Relaxed structures: Fm-3m TaC(100) on Fm-3m Au(100)

4 cells of TaC(100) on 5 of Au(100), with [01-1] along [01-3]; the film is strained by +3.2% and +3.2% in the plane and −0.7% along its normal. The learned potential PET-MAD placed the film on the substrate, for up to three pairs of terminations. DFT then relaxed up to 6 Å on each side of the interface, with the rest of the substrate held and the rest of the film rigid, and the same atoms of each slab alone.

The interface (30 Au, 24 C and 24 Ta atoms), relaxed in r2SCAN+rVV10:
78
Lattice="2.9074 5.8147 0 -5.8147 2.9074 0 0 0 38.4" pbc="T T F"
Au -1.451 1.448 7.306
Au -4.358 4.355 7.306
Au -1.451 4.355 7.306
Au 1.456 4.355 7.306
Au -1.451 7.262 7.306
Au -2.906 2.9 9.343
Au 0.001 2.9 9.343
Au -2.906 5.807 9.343
Au 0.001 5.807 9.343
Au -2.906 8.715 9.343
Au -1.447 1.457 11.411
Au -4.354 4.364 11.411
Au -1.447 4.364 11.411
Au 1.46 4.364 11.411
Au -1.447 7.271 11.411
Au -5.762 2.913 13.435
Au -2.929 5.82 13.434
Au -2.888 2.876 13.479
Au 0.003 2.948 13.48
Au 0.015 5.816 13.456
Au -1.392 1.39 15.469
Au -4.34 4.371 15.504
Au -1.482 4.434 15.476
Au 1.534 4.396 15.551
Au -1.483 7.242 15.551
Au -2.841 2.874 17.408
Au -0.022 2.95 17.402
Au 0.028 5.819 17.551
Au -5.713 2.946 17.731
Au -2.953 5.799 17.745
C -5.005 2.941 19.93
C -3.565 5.837 19.934
C -2.097 1.501 19.999
C -0.653 4.368 19.99
Ta -1.315 6.656 20.049
Ta 0.02 2.132 20.076
Ta -2.747 3.719 20.073
Ta 1.444 5.049 20.054
Ta -2.106 1.453 22.212
C 0.079 2.199 22.175
Ta -5.018 2.911 22.188
C -2.828 3.67 22.174
Ta -0.652 4.42 22.211
C 1.525 5.108 22.158
Ta -3.542 5.866 22.184
C -1.372 6.578 22.155
C -2.101 1.486 24.406
Ta 0.077 2.179 24.366
C -5.01 2.939 24.391
Ta -2.819 3.689 24.367
C -0.649 4.385 24.405
Ta 1.521 5.089 24.368
C -3.555 5.839 24.389
Ta -1.373 6.599 24.368
Ta -2.101 1.482 26.596
C 0.079 2.209 26.596
Ta -5.009 2.935 26.596
C -2.828 3.662 26.596
Ta -0.648 4.389 26.596
C 1.533 5.116 26.596
Ta -3.555 5.843 26.596
C -1.375 6.57 26.596
C -2.101 1.48 28.823
Ta 0.08 2.208 28.756
C -5.008 2.934 28.823
Ta -2.828 3.662 28.756
C -0.647 4.388 28.823
Ta 1.533 5.116 28.756
C -3.555 5.841 28.823
Ta -1.374 6.569 28.756
Ta -2.099 1.484 30.864
Ta -5.006 2.937 30.864
Ta -0.645 4.391 30.864
Ta -3.553 5.845 30.864
C 0.082 2.207 31.069
C -2.826 3.661 31.069
C 1.535 5.115 31.069
C -1.372 6.568 31.069

The strained slab of Fm-3m TaC(100) alone (24 C and 24 Ta atoms), relaxed in r2SCAN+rVV10:
48
Lattice="2.9074 5.8147 0 -5.8147 2.9074 0 0 0 25.6" pbc="T T F"
C -2.05 1.477 7.233
C -4.957 2.931 7.233
C -0.596 4.385 7.233
C -3.504 5.838 7.233
Ta 0.131 2.204 7.413
Ta -2.777 3.658 7.413
Ta 1.584 5.112 7.413
Ta -1.323 6.565 7.413
Ta -2.05 1.477 9.513
C 0.13 2.204 9.465
Ta -4.957 2.931 9.513
C -2.777 3.657 9.465
Ta -0.596 4.384 9.513
C 1.584 5.111 9.465
Ta -3.504 5.838 9.513
C -1.323 6.565 9.465
C -2.05 1.478 11.707
Ta 0.131 2.205 11.667
C -4.957 2.932 11.707
Ta -2.777 3.658 11.667
C -0.596 4.386 11.707
Ta 1.584 5.112 11.667
C -3.503 5.839 11.707
Ta -1.323 6.566 11.667
Ta -2.05 1.477 13.9
C 0.131 2.204 13.9
Ta -4.957 2.931 13.9
C -2.777 3.658 13.9
Ta -0.596 4.384 13.9
C 1.584 5.111 13.9
Ta -3.504 5.838 13.9
C -1.323 6.565 13.9
C -2.049 1.475 16.127
Ta 0.131 2.204 16.06
C -4.957 2.929 16.127
Ta -2.776 3.657 16.06
C -0.596 4.383 16.127
Ta 1.585 5.111 16.06
C -3.503 5.837 16.127
Ta -1.322 6.565 16.06
Ta -2.047 1.479 18.168
Ta -4.955 2.933 18.168
Ta -0.594 4.386 18.168
Ta -3.501 5.84 18.168
C 0.133 2.203 18.373
C -2.774 3.656 18.373
C 1.587 5.11 18.373
C -1.321 6.564 18.373
